Relaxed structures from a DFT study of the aqueous cleavage of the Si-O bond of Si(OH)3-OSiH3 (a cluster model of SiO2) by H3PO4 with H3O⁺; 3 further explicit waters, its parts already together

They can include metastable forms and fragments. Learned potentials proposed many of the starting structures.

The reactants' complex (18 H, 12 O, 1 P and 2 Si atoms, charge +1, singlet), relaxed in B3LYP-D4 in a continuum of water:
33
pbc="F F F"
O 0.18 -0.648 1.454
Si -1.383 -0.868 0.971
O -2.041 0.622 0.862
O -1.449 -1.743 -0.396
O -2.23 -1.698 2.071
Si -2.668 -1.921 3.643
O 1.273 1.696 1.502
P 1.325 2.319 0.073
O 1.736 3.824 0.303
O -0.163 2.264 -0.433
O 2.296 1.716 -0.878
O 2.147 -0.706 -1.665
O -0.646 1.934 -2.954
O 2.124 -2.239 0.47
O -0.235 -0.76 -2.629
H 0.872 -1.297 1.167
H -1.501 1.306 0.415
H -1.042 -1.383 -1.222
H -1.458 -2.111 4.477
H -3.522 -3.128 3.709
H -3.423 -0.739 4.125
H 0.857 0.769 1.547
H 1.168 4.334 0.908
H -0.318 2.202 -1.435
H 2.233 0.261 -1.33
H 1.216 -0.779 -2.086
H 2.171 -1.317 -0.862
H -0.023 2.356 -3.569
H -1.527 2.246 -3.221
H 1.895 -3.168 0.298
H 2.955 -2.263 0.972
H -0.367 -1.264 -3.447
H -0.453 0.182 -2.84

The products' complex (18 H, 12 O, 1 P and 2 Si atoms, charge +1, singlet), relaxed in B3LYP-D4 in a continuum of water:
33
pbc="F F F"
O -1.903 0.795 1.861
Si -1.459 0.032 0.486
O -2.628 -0.081 -0.63
O -0.926 -1.454 0.848
O -0.109 -0.878 -3.035
Si -1.525 -0.693 -3.898
O 1.833 2.422 -0.062
P 1.257 1.138 -0.545
O 1.259 1.086 -2.098
O -0.231 0.985 -0.065
O 2.023 -0.146 -0.086
O 0.052 -2.858 -1.22
O 1.456 -0.973 2.321
O 0.378 1.32 3.443
O 1.455 3.229 2.32
H -2.698 0.509 2.338
H -3.006 0.712 -1.041
H -0.594 -2.039 0.115
H -2.51 -1.705 -3.453
H -2.035 0.678 -3.671
H -1.235 -0.872 -5.34
H -0.506 1.216 3.023
H 0.747 0.303 -2.506
H -0.426 -3.668 -1.463
H 0.97 -3.138 -1.064
H 1.912 -0.445 0.875
H -0.029 -1.643 -2.403
H 0.64 -1.452 2.067
H 2.029 -1.617 2.766
H 0.865 0.501 3.182
H 1.641 2.927 1.353
H 2.311 3.423 2.743
H 0.992 2.387 2.838

An intermediate (18 H, 12 O, 1 P and 2 Si atoms, charge +1, singlet), relaxed in B3LYP-D4 in a continuum of water:
33
pbc="F F F"
O -2.859 -0.896 -0.742
Si -1.37 -0.224 -0.5
O -1.164 0.98 0.625
O -1.982 1.141 -1.72
O -0.133 -0.434 -1.543
Si 0.786 -1.409 -2.484
O 1.661 -1.681 0.702
P 0.359 -2.13 1.277
O 0.322 -3.705 1.13
O 0.222 -1.884 2.822
O -0.894 -1.546 0.607
O 1.065 2.387 0.118
O 2.758 0.524 0.338
O -0.875 0.437 3.322
O -0.13 2.858 -2.36
H -0.317 1.085 3.783
H -1.068 0.723 1.571
H -2.761 1.646 -1.433
H 0.651 -2.827 -2.073
H 0.34 -1.274 -3.893
H 2.2 -0.982 -2.382
H 3.233 0.447 -0.509
H -0.469 -4.14 1.495
H -0.186 -0.998 3.079
H 0.203 1.97 0.39
H 1.219 3.129 0.725
H 0.412 2.559 -3.107
H -3.021 -1.702 -0.23
H 2.073 1.306 0.248
H 2.253 -0.383 0.501
H -1.706 0.403 3.824
H -1.277 1.814 -2.007
H 0.457 2.806 -1.573

An intermediate (18 H, 12 O, 1 P and 2 Si atoms, charge +1, singlet), relaxed in B3LYP-D4 in a continuum of water:
33
pbc="F F F"
O -1.484 -0.361 1.78
Si -1.225 -0.217 -0.036
O -2.602 0.669 -0.189
O -1.089 -1.856 -0.071
O -1.068 -0.079 -1.865
Si -2.145 0.661 -2.952
O 1.059 2.019 2.073
P 1.416 1.03 1.026
O 2.503 1.602 0.064
O 0.205 0.633 0.118
O 2.043 -0.311 1.562
O 0.975 -1.047 -2.847
O 3.295 -0.046 -1.811
O -1.428 1.82 3.11
O 0.38 -1.787 3.036
H -0.872 -0.974 2.279
H -3.18 0.783 0.579
H -0.963 -2.271 -0.936
H -3.46 -0.002 -2.88
H -2.235 2.106 -2.671
H -1.519 0.43 -4.273
H -0.521 2.061 2.791
H 2.826 0.982 -0.665
H 1.819 -0.702 -2.458
H 0.986 -2.007 -2.705
H 1.473 -0.87 2.166
H -0.159 -0.488 -2.282
H 3.849 -0.748 -1.429
H 3.845 0.369 -2.496
H -1.55 0.508 2.326
H -2.019 2.514 2.777
H 0.421 -1.673 4
H 0.42 -2.745 2.879

An intermediate (18 H, 12 O, 1 P and 2 Si atoms, charge +1, singlet), relaxed in B3LYP-D4 in a continuum of water:
33
pbc="F F F"
O 0.759 1.018 0.786
Si 0.578 -0.096 -0.405
O 0.404 0.346 -1.99
O 0.937 -1.706 -0.083
O 2.465 0.194 -0.668
Si 3.446 1.25 0.227
O -3.593 -0.185 0.278
P -2.281 -0.954 0.665
O -1.96 -0.68 2.18
O -2.514 -2.421 0.468
O -1.15 -0.364 -0.195
O 3.417 -0.961 -2.742
O -3.43 2.438 0.596
O -0.616 -3.695 -0.46
O -1.363 1.862 2.315
H -0.007 1.336 1.314
H -0.504 0.286 -2.32
H 1.878 -1.936 -0.042
H 3.483 0.827 1.638
H 2.994 2.646 0.071
H 4.783 1.085 -0.388
H -3.562 0.817 0.37
H -1.743 0.283 2.383
H -1.498 -3.214 -0.089
H 4.378 -1.097 -2.696
H 2.872 -0.248 -1.5
H 3.277 -0.428 -3.542
H -3.193 2.923 -0.212
H -4.245 2.858 0.918
H 0.091 -2.954 -0.377
H -0.741 -3.884 -1.408
H -1.265 2.391 3.121
H -2.097 2.26 1.79
